Relaxed structures: I4/m CsAgO(110) on P21/m V2O5(001)

2 cells of CsAgO(110) on 4 of V2O5(001), with [001] along [100]; the film is strained by +1.6% and −0.8% in the plane and +0.0% along its normal. The learned potential PET-MAD placed the film on the substrate, for up to three pairs of terminations. DFT then relaxed up to 6 Å on each side of the interface, with the rest of the substrate held and the rest of the film rigid, and the same atoms of each slab alone.

The interface (24 Ag, 24 Cs, 144 O and 48 V atoms), relaxed in r2SCAN+rVV10:
240
Lattice="0 6.2482 0 -14.1961 0 0 0 0 56" pbc="T T F"
O -11.531 1.88 6.944
O -7.982 1.88 6.944
O -4.433 1.88 6.944
O -0.884 1.88 6.944
O -11.536 5.883 8.325
O -7.987 5.883 8.325
O -4.438 5.883 8.325
O -0.889 5.883 8.325
V -11.533 1.484 8.448
V -7.984 1.484 8.448
V -4.435 1.484 8.448
V -0.886 1.484 8.448
O -13.311 1.509 9.06
O -9.762 1.509 9.06
O -6.213 1.509 9.06
O -2.664 1.509 9.06
O -11.537 3.382 9.19
O -7.988 3.382 9.19
O -4.439 3.382 9.19
O -0.889 3.382 9.19
V -11.537 4.907 9.746
V -7.988 4.907 9.746
V -4.439 4.907 9.746
V -0.89 4.907 9.746
O -13.311 5.21 10.207
O -9.762 5.21 10.207
O -6.213 5.21 10.207
O -2.664 5.21 10.207
O -11.537 0.82 10.688
O -7.989 0.82 10.688
O -4.439 0.82 10.688
O -0.89 0.82 10.688
V -13.312 1.134 11.134
V -9.764 1.134 11.134
V -6.215 1.134 11.134
V -2.665 1.134 11.134
O -13.311 2.663 11.663
O -9.762 2.663 11.663
O -6.213 2.663 11.663
O -2.664 2.663 11.663
O -11.537 4.529 11.835
O -7.988 4.529 11.835
O -4.439 4.529 11.835
O -0.89 4.529 11.835
V -13.312 4.567 12.439
V -9.763 4.567 12.439
V -6.214 4.567 12.439
V -2.665 4.567 12.439
O -13.309 0.152 12.565
O -9.76 0.152 12.565
O -6.211 0.152 12.565
O -2.662 0.152 12.565
O -11.534 1.953 13.936
O -7.985 1.953 13.936
O -4.436 1.953 13.936
O -0.887 1.953 13.936
O -13.309 4.147 13.946
O -9.76 4.147 13.946
O -6.211 4.147 13.946
O -2.662 4.147 13.946
O -11.534 5.948 15.317
O -7.985 5.948 15.317
O -4.436 5.948 15.317
O -0.887 5.948 15.317
V -11.534 1.554 15.461
V -7.985 1.554 15.461
V -4.436 1.554 15.461
V -0.887 1.554 15.461
O -13.309 1.559 16.061
O -9.76 1.559 16.061
O -6.211 1.559 16.061
O -2.662 1.559 16.061
O -11.534 3.425 16.215
O -7.985 3.425 16.215
O -4.436 3.425 16.215
O -0.887 3.425 16.215
V -11.534 4.974 16.746
V -7.985 4.974 16.746
V -4.436 4.974 16.746
V -0.887 4.974 16.746
O -13.309 5.287 17.217
O -9.76 5.287 17.217
O -6.211 5.287 17.217
O -2.662 5.287 17.217
O -11.534 0.85 17.661
O -7.985 0.85 17.661
O -4.436 0.85 17.661
O -0.887 0.85 17.661
V -13.309 1.163 18.132
V -9.76 1.163 18.132
V -6.211 1.163 18.132
V -2.662 1.163 18.132
O -13.309 2.712 18.663
O -9.76 2.712 18.663
O -6.211 2.712 18.663
O -2.662 2.712 18.663
O -11.534 4.577 18.817
O -7.985 4.577 18.817
O -4.436 4.577 18.817
O -0.887 4.577 18.817
V -13.309 4.583 19.417
V -9.76 4.583 19.417
V -6.211 4.583 19.417
V -2.662 4.583 19.417
O -13.309 0.189 19.561
O -9.76 0.189 19.561
O -6.211 0.189 19.561
O -2.662 0.189 19.561
O -11.534 1.99 20.932
O -7.985 1.99 20.932
O -4.436 1.99 20.932
O -0.887 1.99 20.932
O -13.309 4.184 20.942
O -9.76 4.184 20.942
O -6.211 4.184 20.942
O -2.662 4.184 20.942
O -11.534 6.015 22.334
O -7.989 6.015 22.335
O -4.434 6.015 22.336
O -0.889 6.015 22.335
V -11.538 1.635 22.45
V -0.885 1.635 22.45
V -7.982 1.636 22.45
V -4.441 1.636 22.45
O -13.31 1.62 23.06
O -9.762 1.624 23.061
O -6.212 1.624 23.059
O -2.661 1.624 23.062
O -11.539 3.496 23.206
O -7.986 3.498 23.208
O -4.437 3.498 23.208
O -0.885 3.496 23.206
V -11.539 5.039 23.737
V -7.98 5.04 23.738
V -4.444 5.04 23.738
V -0.885 5.039 23.737
O -13.31 5.348 24.235
O -9.76 5.34 24.237
O -6.212 5.347 24.23
O -2.663 5.341 24.238
O -11.538 0.923 24.689
O -7.987 0.935 24.688
O -4.437 0.936 24.688
O -0.885 0.923 24.689
V -13.31 1.229 25.12
V -6.212 1.247 25.135
V -9.757 1.251 25.099
V -2.667 1.252 25.099
O -13.31 2.754 25.69
O -9.772 2.774 25.676
O -6.212 2.778 25.712
O -2.651 2.775 25.676
O -11.545 4.662 25.818
O -7.984 4.668 25.831
O -4.44 4.668 25.831
O -0.879 4.662 25.819
V -13.312 4.673 26.415
V -9.766 4.694 26.367
V -6.214 4.657 26.42
V -2.661 4.694 26.368
O -13.31 0.261 26.607
O -9.769 0.277 26.574
O -6.212 0.264 26.566
O -2.655 0.278 26.573
O -13.312 4.169 27.93
O -9.784 4.248 27.893
O -2.645 4.251 27.894
O -6.215 4.309 27.975
Cs -11.002 1.843 29.084
Cs -1.438 1.841 29.085
Cs -8.357 5.235 30.13
Cs -4.083 5.23 30.129
Ag -6.221 2.102 30.338
O -8.248 2.086 30.397
O -4.195 2.082 30.399
Ag -13.318 5.336 30.375
O -1.143 5.41 30.449
O -11.297 5.406 30.451
Ag -8.288 2.11 32.403
Ag -4.156 2.1 32.405
Ag -11.279 5.293 32.444
Ag -1.163 5.303 32.443
O -8.26 2.125 34.447
Ag -6.222 2.119 34.446
O -4.184 2.113 34.45
Cs -11.179 2.111 34.544
Cs -1.265 2.125 34.535
Ag -13.319 5.222 34.491
O -11.283 5.22 34.484
Cs -8.363 5.249 34.535
Cs -4.081 5.236 34.544
O -1.16 5.232 34.482
Cs -8.356 2.131 37.368
Cs -4.079 2.12 37.375
Cs -11.177 5.244 37.375
Cs -1.258 5.256 37.368
Ag -13.314 2.131 37.483
O -11.27 2.129 37.492
O -1.161 2.122 37.479
O -8.259 5.246 37.479
Ag -6.216 5.255 37.483
O -4.172 5.253 37.492
Ag -11.274 2.114 39.541
Ag -1.17 2.122 39.526
Ag -8.268 5.246 39.526
Ag -4.176 5.238 39.541
Ag -13.324 2.119 41.584
O -11.28 2.121 41.589
O -1.171 2.116 41.574
O -8.269 5.24 41.574
Ag -6.226 5.243 41.584
O -4.182 5.245 41.589
Cs -8.363 2.125 41.692
Cs -4.081 2.111 41.701
Cs -11.179 5.236 41.701
Cs -1.265 5.249 41.692
Cs -11.177 2.12 44.532
Cs -1.258 2.131 44.525
Cs -4.079 5.244 44.532
Cs -8.356 5.256 44.525
O -8.259 2.122 44.636
Ag -6.216 2.131 44.64
O -4.172 2.129 44.649
O -1.161 5.246 44.636
Ag -13.314 5.255 44.64
O -11.27 5.253 44.649
Ag -8.273 2.132 46.685
Ag -4.168 2.131 46.697
Ag -11.266 5.255 46.697
Ag -1.174 5.256 46.685
O -8.276 2.147 48.73
O -4.171 2.129 48.739
O -11.269 5.253 48.739
O -1.178 5.271 48.73
Ag -6.225 2.14 48.765
Ag -13.323 5.264 48.765
Cs -11.065 2.136 49.086
Cs -1.374 2.139 49.087
Cs -8.472 5.263 49.087
Cs -3.967 5.26 49.086

The strained slab of I4/m CsAgO(110) alone (24 Ag, 24 Cs and 24 O atoms), relaxed in r2SCAN+rVV10:
72
Lattice="0 6.2482 0 -14.1961 0 0 0 0 33.6" pbc="T T F"
Cs -11.069 2.12 7.314
Cs -1.384 2.123 7.307
Cs -8.482 5.247 7.307
Cs -3.971 5.245 7.314
O -8.273 2.127 7.587
Ag -6.226 2.123 7.564
O -4.179 2.119 7.588
Ag -13.324 5.247 7.564
O -11.277 5.243 7.588
O -1.175 5.251 7.587
Ag -8.255 2.118 9.633
Ag -4.192 2.107 9.634
Ag -11.29 5.231 9.634
Ag -1.157 5.242 9.633
O -8.264 2.109 11.681
Ag -6.22 2.103 11.687
O -4.176 2.097 11.683
Ag -13.318 5.227 11.687
O -11.274 5.221 11.683
O -1.166 5.233 11.681
Cs -11.175 2.098 11.805
Cs -1.261 2.111 11.796
Cs -8.359 5.235 11.796
Cs -4.077 5.222 11.805
Cs -8.353 2.118 14.629
Cs -4.076 2.107 14.636
Cs -11.174 5.231 14.636
Cs -1.255 5.242 14.629
Ag -13.31 2.118 14.744
O -1.157 2.109 14.741
O -8.255 5.233 14.741
Ag -6.212 5.242 14.744
O -11.267 2.116 14.754
O -4.169 5.24 14.754
Ag -11.271 2.101 16.802
Ag -1.167 2.109 16.788
Ag -8.265 5.233 16.788
Ag -4.173 5.225 16.802
Ag -13.32 2.106 18.845
O -1.168 2.103 18.835
O -8.266 5.227 18.835
Ag -6.222 5.23 18.845
O -11.277 2.107 18.85
O -4.179 5.231 18.85
Cs -8.359 2.111 18.953
Cs -4.077 2.098 18.962
Cs -11.175 5.222 18.962
Cs -1.261 5.235 18.953
Cs -11.174 2.107 21.793
Cs -1.255 2.118 21.786
Cs -8.353 5.242 21.786
Cs -4.076 5.231 21.793
O -8.255 2.109 21.897
Ag -6.212 2.118 21.901
O -4.169 2.116 21.91
Ag -13.31 5.242 21.901
O -11.267 5.24 21.91
O -1.157 5.233 21.897
Ag -8.269 2.119 23.947
Ag -1.171 5.243 23.947
Ag -4.165 2.118 23.958
Ag -11.263 5.242 23.958
O -8.273 2.134 25.991
Ag -6.222 2.127 26.026
O -4.167 2.116 26
O -11.265 5.24 26
Ag -13.32 5.251 26.026
O -1.175 5.258 25.991
Cs -11.062 2.122 26.347
Cs -1.37 2.126 26.349
Cs -8.468 5.25 26.349
Cs -3.964 5.246 26.347
